Relaxed structures from a DFT study of SiH2Cl2 adsorbed on Si-terminated NiSi2(111)

They can include metastable forms and reference structures, such as a clean host or a free molecule. Learned potentials proposed many of the starting structures, and made any amorphous part.

A slab (Cl2H2Ni36Si73), relaxed in rev-vdW-DF2 with the first 54 atoms held:
113
Lattice="11.5344 0 0 -5.7672 9.9891 0 0 0 30" pbc="T T F"
Si 0 2.22 6
Si 3.845 2.22 6
Si 7.69 2.22 6
Si -1.922 5.55 6
Si 1.922 5.55 6
Si 5.767 5.55 6
Si -3.845 8.879 6
Si 0 8.879 6
Si 3.845 8.879 6
Ni 1.922 1.11 6.785
Ni 5.767 1.11 6.785
Ni 9.612 1.11 6.785
Ni 0 4.44 6.785
Ni 3.845 4.44 6.785
Ni 7.69 4.44 6.785
Ni -1.922 7.769 6.785
Ni 1.922 7.769 6.785
Ni 5.767 7.769 6.785
Si 0 0 7.57
Si 3.845 0 7.57
Si 7.69 0 7.57
Si -1.922 3.33 7.57
Si 1.922 3.33 7.57
Si 5.767 3.33 7.57
Si -3.845 6.659 7.57
Si 0 6.659 7.57
Si 3.845 6.659 7.57
Si 1.922 1.11 9.139
Si 5.767 1.11 9.139
Si 9.612 1.11 9.139
Si 0 4.44 9.139
Si 3.845 4.44 9.139
Si 7.69 4.44 9.139
Si -1.922 7.769 9.139
Si 1.922 7.769 9.139
Si 5.767 7.769 9.139
Ni 0 0 9.924
Ni 3.845 0 9.924
Ni 7.69 0 9.924
Ni -1.922 3.33 9.924
Ni 1.922 3.33 9.924
Ni 5.767 3.33 9.924
Ni -3.845 6.659 9.924
Ni 0 6.659 9.924
Ni 3.845 6.659 9.924
Si 0 2.22 10.709
Si 3.845 2.22 10.709
Si 7.69 2.22 10.709
Si -1.922 5.55 10.709
Si 1.922 5.55 10.709
Si 5.767 5.55 10.709
Si -3.845 8.879 10.709
Si 0 8.879 10.709
Si 3.845 8.879 10.709
Si -1.889 3.31 12.272
Si 1.956 3.31 12.271
Si 5.801 3.309 12.271
Si -3.811 6.639 12.272
Si 0.033 6.64 12.271
Si 3.878 6.639 12.272
Si -5.734 9.97 12.272
Si -1.888 9.97 12.271
Si 1.955 9.969 12.271
Ni 0.036 2.199 13.065
Ni 3.881 2.198 13.066
Ni 7.725 2.198 13.064
Ni -1.886 5.528 13.065
Ni 1.958 5.528 13.063
Ni 5.803 5.527 13.063
Ni -3.807 8.858 13.063
Ni 0.036 8.858 13.066
Ni 3.88 8.858 13.063
Si 5.806 7.747 13.847
Si 1.961 1.087 13.852
Si 5.806 1.087 13.853
Si 9.65 1.087 13.851
Si 0.039 4.417 13.852
Si 3.883 4.417 13.851
Si 7.728 4.417 13.851
Si -1.884 7.746 13.852
Si 1.961 7.746 13.851
Si 0.054 2.189 15.444
Si 3.899 2.188 15.445
Si 7.743 2.187 15.444
Si -1.867 5.517 15.444
Si 1.975 5.517 15.442
Si 5.821 5.516 15.443
Si -3.79 8.848 15.441
Si 0.054 8.848 15.445
Si 3.897 8.848 15.443
Ni 1.976 1.078 16.16
Ni 5.821 1.078 16.16
Ni 9.665 1.078 16.157
Ni 0.054 4.407 16.16
Ni 3.898 4.408 16.158
Ni 7.744 4.407 16.157
Ni -1.868 7.737 16.16
Ni 1.976 7.737 16.157
Ni 5.821 7.737 16.15
Si -1.87 3.297 16.886
Si 1.977 3.298 16.886
Si 5.821 3.299 16.887
Si -3.792 6.626 16.879
Si 0.055 6.628 16.886
Si 3.898 6.628 16.878
Si -5.715 9.957 16.878
Si -1.869 9.957 16.885
Si 1.977 9.957 16.887
H -4.557 8.434 19.627
Cl 5.821 5.819 20.089
Cl 4.133 8.736 20.079
Si 5.936 7.834 20.497
H 6.21 7.998 21.944

A slab (Cl2H2Ni36Si73), relaxed in rev-vdW-DF2 with the first 54 atoms held:
113
Lattice="11.5344 0 0 -5.7672 9.9891 0 0 0 30" pbc="T T F"
Si 0 2.22 6
Si 3.845 2.22 6
Si 7.69 2.22 6
Si -1.922 5.55 6
Si 1.922 5.55 6
Si 5.767 5.55 6
Si -3.845 8.879 6
Si 0 8.879 6
Si 3.845 8.879 6
Ni 1.922 1.11 6.785
Ni 5.767 1.11 6.785
Ni 9.612 1.11 6.785
Ni 0 4.44 6.785
Ni 3.845 4.44 6.785
Ni 7.69 4.44 6.785
Ni -1.922 7.769 6.785
Ni 1.922 7.769 6.785
Ni 5.767 7.769 6.785
Si 0 0 7.57
Si 3.845 0 7.57
Si 7.69 0 7.57
Si -1.922 3.33 7.57
Si 1.922 3.33 7.57
Si 5.767 3.33 7.57
Si -3.845 6.659 7.57
Si 0 6.659 7.57
Si 3.845 6.659 7.57
Si 1.922 1.11 9.139
Si 5.767 1.11 9.139
Si 9.612 1.11 9.139
Si 0 4.44 9.139
Si 3.845 4.44 9.139
Si 7.69 4.44 9.139
Si -1.922 7.769 9.139
Si 1.922 7.769 9.139
Si 5.767 7.769 9.139
Ni 0 0 9.924
Ni 3.845 0 9.924
Ni 7.69 0 9.924
Ni -1.922 3.33 9.924
Ni 1.922 3.33 9.924
Ni 5.767 3.33 9.924
Ni -3.845 6.659 9.924
Ni 0 6.659 9.924
Ni 3.845 6.659 9.924
Si 0 2.22 10.709
Si 3.845 2.22 10.709
Si 7.69 2.22 10.709
Si -1.922 5.55 10.709
Si 1.922 5.55 10.709
Si 5.767 5.55 10.709
Si -3.845 8.879 10.709
Si 0 8.879 10.709
Si 3.845 8.879 10.709
Si -1.888 3.31 12.272
Si 1.957 3.31 12.271
Si 5.801 3.31 12.271
Si -3.811 6.639 12.272
Si 0.034 6.639 12.271
Si 3.879 6.639 12.271
Si -5.733 9.969 12.272
Si -1.888 9.969 12.271
Si 1.956 9.969 12.272
Ni 0.038 2.199 13.062
Ni 3.882 2.198 13.066
Ni 7.726 2.199 13.063
Ni -1.885 5.528 13.065
Ni 1.959 5.528 13.066
Ni 5.804 5.527 13.064
Ni -3.807 8.857 13.065
Ni 0.037 8.857 13.064
Ni 3.882 8.857 13.063
Si 9.651 1.087 13.846
Si 5.807 7.746 13.85
Si 1.962 1.087 13.852
Si 5.807 1.087 13.852
Si 0.039 4.417 13.852
Si 3.884 4.417 13.853
Si 7.729 4.417 13.851
Si -1.883 7.746 13.852
Si 1.962 7.746 13.851
Si 0.057 2.188 15.44
Si 3.901 2.188 15.446
Si 7.744 2.188 15.443
Si -1.867 5.518 15.444
Si 1.978 5.517 15.445
Si 5.822 5.516 15.444
Si -3.788 8.846 15.444
Si 0.054 8.846 15.443
Si 3.901 8.845 15.442
Ni 9.668 1.077 16.149
Ni 1.978 1.077 16.16
Ni 5.823 1.077 16.158
Ni 0.056 4.407 16.16
Ni 3.9 4.407 16.16
Ni 7.745 4.407 16.156
Ni -1.867 7.737 16.16
Ni 1.978 7.737 16.158
Ni 5.823 7.735 16.155
Si -1.869 3.297 16.877
Si 1.978 3.297 16.885
Si 5.824 3.297 16.887
Si -3.79 6.626 16.886
Si 0.056 6.628 16.886
Si 3.901 6.628 16.887
Si -5.713 9.955 16.876
Si -1.866 9.957 16.886
Si 1.979 9.957 16.88
H -0.622 1.758 19.591
Cl 8.077 2.077 20.09
Cl 3.98 9.141 20.081
Si 9.882 1.167 20.481
H 10.182 1.333 21.922

A slab (Cl2H2Ni36Si73), relaxed in rev-vdW-DF2 with the first 54 atoms held:
113
Lattice="11.5344 0 0 -5.7672 9.9891 0 0 0 30" pbc="T T F"
Si 0 2.22 6
Si 3.845 2.22 6
Si 7.69 2.22 6
Si -1.922 5.55 6
Si 1.922 5.55 6
Si 5.767 5.55 6
Si -3.845 8.879 6
Si 0 8.879 6
Si 3.845 8.879 6
Ni 1.922 1.11 6.785
Ni 5.767 1.11 6.785
Ni 9.612 1.11 6.785
Ni 0 4.44 6.785
Ni 3.845 4.44 6.785
Ni 7.69 4.44 6.785
Ni -1.922 7.769 6.785
Ni 1.922 7.769 6.785
Ni 5.767 7.769 6.785
Si 0 0 7.57
Si 3.845 0 7.57
Si 7.69 0 7.57
Si -1.922 3.33 7.57
Si 1.922 3.33 7.57
Si 5.767 3.33 7.57
Si -3.845 6.659 7.57
Si 0 6.659 7.57
Si 3.845 6.659 7.57
Si 1.922 1.11 9.139
Si 5.767 1.11 9.139
Si 9.612 1.11 9.139
Si 0 4.44 9.139
Si 3.845 4.44 9.139
Si 7.69 4.44 9.139
Si -1.922 7.769 9.139
Si 1.922 7.769 9.139
Si 5.767 7.769 9.139
Ni 0 0 9.924
Ni 3.845 0 9.924
Ni 7.69 0 9.924
Ni -1.922 3.33 9.924
Ni 1.922 3.33 9.924
Ni 5.767 3.33 9.924
Ni -3.845 6.659 9.924
Ni 0 6.659 9.924
Ni 3.845 6.659 9.924
Si 0 2.22 10.709
Si 3.845 2.22 10.709
Si 7.69 2.22 10.709
Si -1.922 5.55 10.709
Si 1.922 5.55 10.709
Si 5.767 5.55 10.709
Si -3.845 8.879 10.709
Si 0 8.879 10.709
Si 3.845 8.879 10.709
Si -1.887 3.31 12.271
Si 1.955 3.31 12.272
Si 5.801 3.31 12.272
Si -3.811 6.64 12.271
Si 0.034 6.64 12.27
Si 3.878 6.641 12.272
Si -5.734 9.97 12.272
Si -1.889 9.969 12.271
Si 1.957 9.968 12.271
Ni 0.037 2.199 13.067
Ni 3.88 2.198 13.063
Ni 7.728 2.198 13.062
Ni -1.885 5.529 13.063
Ni 1.957 5.529 13.063
Ni 5.804 5.529 13.063
Ni -3.808 8.858 13.066
Ni 0.037 8.857 13.064
Ni 3.881 8.858 13.067
Si 5.806 1.087 13.847
Si 3.883 4.418 13.845
Si 7.729 4.417 13.846
Si 1.961 1.087 13.854
Si 9.651 1.087 13.854
Si 0.039 4.418 13.853
Si -1.883 7.746 13.853
Si 1.961 7.746 13.853
Si 5.806 7.747 13.854
Si 0.055 2.188 15.448
Si 3.897 2.187 15.442
Si 7.748 2.186 15.44
Si -1.866 5.518 15.442
Si 1.975 5.519 15.442
Si 5.822 5.521 15.442
Si -3.79 8.847 15.446
Si 0.055 8.846 15.442
Si 3.899 8.847 15.448
Ni 5.823 1.076 16.149
Ni 3.897 4.409 16.147
Ni 7.746 4.408 16.149
Ni 1.978 1.078 16.162
Ni 9.667 1.078 16.162
Ni 0.055 4.408 16.16
Ni -1.867 7.737 16.16
Ni 1.977 7.737 16.16
Ni 5.822 7.737 16.162
Si -1.87 3.3 16.887
Si 1.979 3.3 16.888
Si 5.82 3.299 16.858
Si -3.789 6.625 16.885
Si 0.055 6.628 16.885
Si 3.899 6.624 16.888
Si -5.712 9.957 16.888
Si -1.865 9.958 16.885
Si 1.974 9.958 16.887
H 7.094 2.583 19.671
Cl 4.249 2.277 20.144
Cl 5.932 5.197 20.135
Si 6.055 3.183 20.544
H 6.34 3.023 21.99

A slab (Cl2H2Ni36Si73), relaxed in rev-vdW-DF2 with the first 54 atoms held:
113
Lattice="11.5344 0 0 -5.7672 9.9891 0 0 0 30" pbc="T T F"
Si 0 2.22 6
Si 3.845 2.22 6
Si 7.69 2.22 6
Si -1.922 5.55 6
Si 1.922 5.55 6
Si 5.767 5.55 6
Si -3.845 8.879 6
Si 0 8.879 6
Si 3.845 8.879 6
Ni 1.922 1.11 6.785
Ni 5.767 1.11 6.785
Ni 9.612 1.11 6.785
Ni 0 4.44 6.785
Ni 3.845 4.44 6.785
Ni 7.69 4.44 6.785
Ni -1.922 7.769 6.785
Ni 1.922 7.769 6.785
Ni 5.767 7.769 6.785
Si 0 0 7.57
Si 3.845 0 7.57
Si 7.69 0 7.57
Si -1.922 3.33 7.57
Si 1.922 3.33 7.57
Si 5.767 3.33 7.57
Si -3.845 6.659 7.57
Si 0 6.659 7.57
Si 3.845 6.659 7.57
Si 1.922 1.11 9.139
Si 5.767 1.11 9.139
Si 9.612 1.11 9.139
Si 0 4.44 9.139
Si 3.845 4.44 9.139
Si 7.69 4.44 9.139
Si -1.922 7.769 9.139
Si 1.922 7.769 9.139
Si 5.767 7.769 9.139
Ni 0 0 9.924
Ni 3.845 0 9.924
Ni 7.69 0 9.924
Ni -1.922 3.33 9.924
Ni 1.922 3.33 9.924
Ni 5.767 3.33 9.924
Ni -3.845 6.659 9.924
Ni 0 6.659 9.924
Ni 3.845 6.659 9.924
Si 0 2.22 10.709
Si 3.845 2.22 10.709
Si 7.69 2.22 10.709
Si -1.922 5.55 10.709
Si 1.922 5.55 10.709
Si 5.767 5.55 10.709
Si -3.845 8.879 10.709
Si 0 8.879 10.709
Si 3.845 8.879 10.709
Si -1.889 3.31 12.272
Si 1.956 3.31 12.271
Si 5.802 3.309 12.271
Si -3.81 6.64 12.271
Si 0.033 6.64 12.272
Si 3.879 6.64 12.272
Si -5.733 9.97 12.271
Si -1.888 9.97 12.27
Si 1.956 9.971 12.272
Ni 0.037 2.199 13.066
Ni 3.882 2.197 13.063
Ni 7.726 2.199 13.067
Ni -1.886 5.529 13.067
Ni 1.958 5.528 13.063
Ni 5.805 5.528 13.062
Ni -3.807 8.859 13.063
Ni 0.035 8.859 13.063
Ni 3.882 8.859 13.063
Si 3.884 4.417 13.846
Si 1.96 7.748 13.845
Si 5.807 7.747 13.846
Si 1.962 1.087 13.853
Si 5.806 1.087 13.853
Si 9.651 1.088 13.854
Si 0.039 4.417 13.854
Si 7.729 4.417 13.854
Si -1.883 7.748 13.853
Si 0.055 2.188 15.446
Si 3.901 2.187 15.442
Si 7.745 2.188 15.448
Si -1.867 5.518 15.448
Si 1.975 5.517 15.442
Si 5.826 5.516 15.44
Si -3.788 8.848 15.442
Si 0.053 8.849 15.442
Si 3.9 8.851 15.442
Ni 3.901 4.406 16.149
Ni 1.975 7.74 16.147
Ni 5.825 7.739 16.149
Ni 1.978 1.078 16.16
Ni 5.822 1.078 16.16
Ni 9.668 1.078 16.162
Ni 0.056 4.408 16.163
Ni 7.745 4.408 16.162
Ni -1.867 7.738 16.16
Si -1.867 3.298 16.888
Si 1.98 3.299 16.885
Si 5.819 3.299 16.887
Si -3.792 6.63 16.887
Si 0.058 6.63 16.888
Si 3.898 6.629 16.858
Si -5.711 9.955 16.885
Si -1.867 9.958 16.885
Si 1.977 9.954 16.888
H 5.17 5.917 19.662
Cl 2.327 5.609 20.138
Cl 4.008 8.531 20.129
Si 4.132 6.517 20.537
H 4.419 6.356 21.982

A slab (Cl2H2Ni36Si73), relaxed in rev-vdW-DF2 with the first 54 atoms held:
113
Lattice="11.5344 0 0 -5.7672 9.9891 0 0 0 30" pbc="T T F"
Si 0 2.22 6
Si 3.845 2.22 6
Si 7.69 2.22 6
Si -1.922 5.55 6
Si 1.922 5.55 6
Si 5.767 5.55 6
Si -3.845 8.879 6
Si 0 8.879 6
Si 3.845 8.879 6
Ni 1.922 1.11 6.785
Ni 5.767 1.11 6.785
Ni 9.612 1.11 6.785
Ni 0 4.44 6.785
Ni 3.845 4.44 6.785
Ni 7.69 4.44 6.785
Ni -1.922 7.769 6.785
Ni 1.922 7.769 6.785
Ni 5.767 7.769 6.785
Si 0 0 7.57
Si 3.845 0 7.57
Si 7.69 0 7.57
Si -1.922 3.33 7.57
Si 1.922 3.33 7.57
Si 5.767 3.33 7.57
Si -3.845 6.659 7.57
Si 0 6.659 7.57
Si 3.845 6.659 7.57
Si 1.922 1.11 9.139
Si 5.767 1.11 9.139
Si 9.612 1.11 9.139
Si 0 4.44 9.139
Si 3.845 4.44 9.139
Si 7.69 4.44 9.139
Si -1.922 7.769 9.139
Si 1.922 7.769 9.139
Si 5.767 7.769 9.139
Ni 0 0 9.924
Ni 3.845 0 9.924
Ni 7.69 0 9.924
Ni -1.922 3.33 9.924
Ni 1.922 3.33 9.924
Ni 5.767 3.33 9.924
Ni -3.845 6.659 9.924
Ni 0 6.659 9.924
Ni 3.845 6.659 9.924
Si 0 2.22 10.709
Si 3.845 2.22 10.709
Si 7.69 2.22 10.709
Si -1.922 5.55 10.709
Si 1.922 5.55 10.709
Si 5.767 5.55 10.709
Si -3.845 8.879 10.709
Si 0 8.879 10.709
Si 3.845 8.879 10.709
Si -1.887 3.31 12.272
Si 1.956 3.31 12.271
Si 5.802 3.31 12.272
Si -3.81 6.641 12.272
Si 0.035 6.64 12.27
Si 3.879 6.641 12.271
Si -5.732 9.97 12.272
Si -1.889 9.969 12.271
Si 1.957 9.969 12.271
Ni 0.037 2.199 13.067
Ni 3.881 2.198 13.063
Ni 7.728 2.198 13.062
Ni -1.884 5.529 13.062
Ni 1.958 5.529 13.064
Ni 5.804 5.53 13.063
Ni -3.807 8.858 13.067
Ni 0.037 8.857 13.064
Ni 3.882 8.858 13.066
Si 5.807 1.087 13.847
Si 3.884 4.418 13.847
Si 7.73 4.418 13.845
Si 1.962 1.087 13.854
Si 9.652 1.087 13.854
Si 0.04 4.418 13.853
Si -1.882 7.746 13.853
Si 1.962 7.747 13.853
Si 5.807 7.747 13.854
Si 0.056 2.188 15.448
Si 3.898 2.187 15.441
Si 7.748 2.187 15.442
Si -1.864 5.519 15.441
Si 1.977 5.519 15.443
Si 5.823 5.52 15.442
Si -3.789 8.847 15.448
Si 0.056 8.846 15.443
Si 3.901 8.847 15.446
Ni 7.749 4.409 16.146
Ni 1.979 1.078 16.162
Ni 5.823 1.076 16.15
Ni 9.668 1.078 16.162
Ni 0.056 4.408 16.16
Ni 3.899 4.409 16.15
Ni -1.866 7.737 16.16
Ni 1.978 7.737 16.16
Ni 5.823 7.737 16.162
Si -1.869 3.3 16.887
Si 1.98 3.3 16.886
Si 5.825 3.299 16.86
Si -3.788 6.624 16.887
Si 0.056 6.628 16.884
Si 3.9 6.625 16.886
Si -5.712 9.957 16.888
Si -1.864 9.958 16.886
Si 1.976 9.958 16.886
H 4.671 2.578 19.741
Cl 7.53 2.294 20.111
Cl 5.83 5.206 20.129
Si 5.737 3.196 20.568
H 5.507 3.053 22.025
